Relaxed structures: R-3m RbLuO2(10-14) on Fd-3m Si(111)

2 cells of RbLuO2(10-14) on 4 of Si(111), with [1-210] along [1-21]; the film is strained by +2.1% and −1.2% in the plane and −0.2% along its normal. The learned potential PET-MAD placed the film on the substrate, for up to three pairs of terminations. DFT then relaxed up to 6 Å on each side of the interface, with the rest of the substrate held and the rest of the film rigid, and the same atoms of each slab alone.

The interface (4 H, 16 Lu, 32 O, 16 Rb and 64 Si atoms), relaxed in r2SCAN+rVV10:
132
Lattice="0 6.6516 0 -7.6806 0 0 0 0 60.48" pbc="T T F"
H -7.669 0.006 7.837
H -3.829 0.006 7.837
H -5.749 3.332 7.837
H -1.909 3.332 7.837
Si -7.672 0.004 9.331
Si -3.832 0.004 9.331
Si -5.752 3.33 9.331
Si -1.912 3.33 9.331
Si -5.753 1.111 10.087
Si -1.913 1.111 10.087
Si -7.673 4.437 10.087
Si -3.833 4.437 10.087
Si -5.751 1.112 12.436
Si -1.911 1.112 12.436
Si -7.671 4.438 12.436
Si -3.831 4.438 12.436
Si -7.671 2.22 13.215
Si -3.831 2.22 13.215
Si -5.751 5.546 13.215
Si -1.911 5.546 13.215
Si -3.84 2.217 15.562
Si 0 2.217 15.562
Si -5.76 5.543 15.562
Si -1.92 5.543 15.562
Si -3.84 0 16.346
Si 0 0 16.346
Si -5.76 3.326 16.346
Si -1.92 3.326 16.346
Si -3.84 0 18.698
Si 0 0 18.698
Si -5.76 3.326 18.698
Si -1.92 3.326 18.698
Si -5.76 1.109 19.482
Si -1.92 1.109 19.482
Si -3.84 4.434 19.482
Si 0 4.434 19.482
Si -5.76 1.109 21.833
Si -1.92 1.109 21.833
Si -3.84 4.434 21.833
Si 0 4.434 21.833
Si -3.84 2.217 22.617
Si 0 2.217 22.617
Si -5.76 5.543 22.617
Si -1.92 5.543 22.617
Si -3.84 2.217 24.969
Si 0 2.217 24.969
Si -5.76 5.543 24.969
Si -1.92 5.543 24.969
Si -3.84 0 25.753
Si 0 0 25.753
Si -5.76 3.326 25.753
Si -1.92 3.326 25.753
Si -0.06 0.002 28.139
Si -5.763 3.314 28.082
Si -1.887 3.34 28.113
Si -3.848 6.625 28.106
Si -5.776 1.087 28.817
Si -1.999 1.155 28.945
Si -7.63 4.44 28.943
Si -3.841 4.388 28.861
Si -5.904 1.127 31.144
Si -3.746 4.424 31.204
Si -2.072 1.179 31.315
Si -7.601 4.427 31.319
Si -1.86 5.589 31.931
Si -5.58 5.6 31.993
Si -0.067 2.17 32.107
Si -4.171 2.28 32.201
O -5.283 5.683 33.694
O -4.697 2.341 33.89
Rb -2.157 3.841 34.468
Rb -2.218 0.633 34.563
Lu -6.405 0.729 34.574
Lu -6.367 3.998 34.628
O -7.629 5.672 35.081
O -7.619 2.378 35.201
O -6.031 0.682 36.791
O -6.007 4.031 36.79
Rb -3.632 2.343 37.129
Lu -7.533 5.678 37.231
Rb -3.612 5.661 37.161
Lu -7.516 2.344 37.279
O -1.294 0.681 37.521
O -1.294 4.016 37.523
O -7.551 2.33 39.479
O -7.551 5.656 39.479
Rb -5.206 0.698 39.734
Lu -1.364 0.692 39.73
Rb -5.206 4.024 39.734
Lu -1.364 4.018 39.73
O -2.86 2.388 39.986
O -2.86 5.714 39.986
O -1.407 0.667 41.971
O -1.407 3.993 41.971
Rb -6.743 2.361 42.225
Lu -2.901 2.355 42.222
Rb -6.743 5.687 42.225
Lu -2.901 5.68 42.222
O -4.397 0.725 42.477
O -4.397 4.051 42.477
O -2.944 2.33 44.463
O -2.944 5.656 44.463
Lu -4.437 0.692 44.713
Rb -0.599 0.698 44.717
Lu -4.437 4.018 44.713
Rb -0.599 4.024 44.717
O -5.934 2.388 44.969
O -5.934 5.714 44.969
O -4.481 0.667 46.954
O -4.481 3.993 46.954
Lu -5.974 2.355 47.205
Rb -2.136 2.361 47.209
Lu -5.974 5.68 47.205
Rb -2.136 5.687 47.209
O -7.47 0.725 47.46
O -7.47 4.051 47.46
O -6.035 2.372 49.47
O -6.035 5.697 49.47
Lu -7.492 0.708 49.732
Rb -3.775 0.705 49.735
Lu -7.492 4.034 49.732
Rb -3.775 4.031 49.735
O -1.334 2.372 49.913
O -1.334 5.697 49.913
O -7.636 0.709 51.955
Lu -1.517 2.375 52.039
O -7.636 4.035 51.955
Lu -1.517 5.7 52.039
O -2.88 0.707 52.317
O -2.88 4.033 52.317
Rb -5.316 2.368 52.621
Rb -5.316 5.694 52.621

The strained slab of R-3m RbLuO2(10-14) alone (16 Lu, 32 O and 16 Rb atoms), relaxed in r2SCAN+rVV10:
64
Lattice="0 6.6516 0 -7.6806 0 0 0 0 32" pbc="T T F"
Rb -2.076 0.673 6.945
Rb -2.076 3.999 6.945
O -4.562 2.336 7.2
O -4.562 5.662 7.2
Lu -5.92 0.673 7.481
Lu -5.92 3.999 7.481
O -7.44 2.336 7.553
O -7.44 5.662 7.553
O -6.096 0.673 9.577
O -6.096 3.999 9.577
Lu -7.6 2.336 9.777
Rb -3.642 2.339 9.768
Lu -7.6 5.662 9.777
Rb -3.642 5.665 9.768
O -1.356 0.673 10.019
O -1.356 3.999 10.019
O -7.624 2.321 12.011
O -7.624 5.646 12.011
Rb -5.279 0.689 12.266
Lu -1.437 0.682 12.262
Rb -5.279 4.015 12.266
Lu -1.437 4.008 12.262
O -2.933 2.379 12.518
O -2.933 5.704 12.518
O -1.48 0.658 14.503
O -1.48 3.984 14.503
Lu -2.973 2.345 14.754
Rb -6.815 2.352 14.758
Rb -6.815 5.678 14.758
Lu -2.973 5.671 14.754
O -4.469 0.716 15.009
O -4.469 4.042 15.009
O -3.017 2.321 16.995
O -3.017 5.646 16.995
Lu -4.51 0.682 17.245
Rb -0.671 0.689 17.249
Lu -4.51 4.008 17.245
Rb -0.671 4.015 17.249
O -6.006 2.379 17.501
O -6.006 5.704 17.501
O -4.553 0.658 19.486
O -4.553 3.984 19.486
Lu -6.047 2.345 19.737
Rb -2.208 2.352 19.741
Lu -6.047 5.671 19.737
Rb -2.208 5.678 19.741
O -7.543 0.716 19.992
O -7.543 4.042 19.992
O -6.107 2.362 22.002
O -6.107 5.688 22.002
Lu -7.565 0.699 22.264
Rb -3.847 0.696 22.267
Lu -7.565 4.025 22.264
Rb -3.847 4.022 22.267
O -1.407 2.362 22.445
O -1.407 5.688 22.445
O -0.028 0.7 24.488
O -0.028 4.025 24.488
Lu -1.589 2.365 24.571
Lu -1.589 5.691 24.571
O -2.953 0.698 24.849
O -2.953 4.024 24.849
Rb -5.389 2.359 25.153
Rb -5.389 5.685 25.153
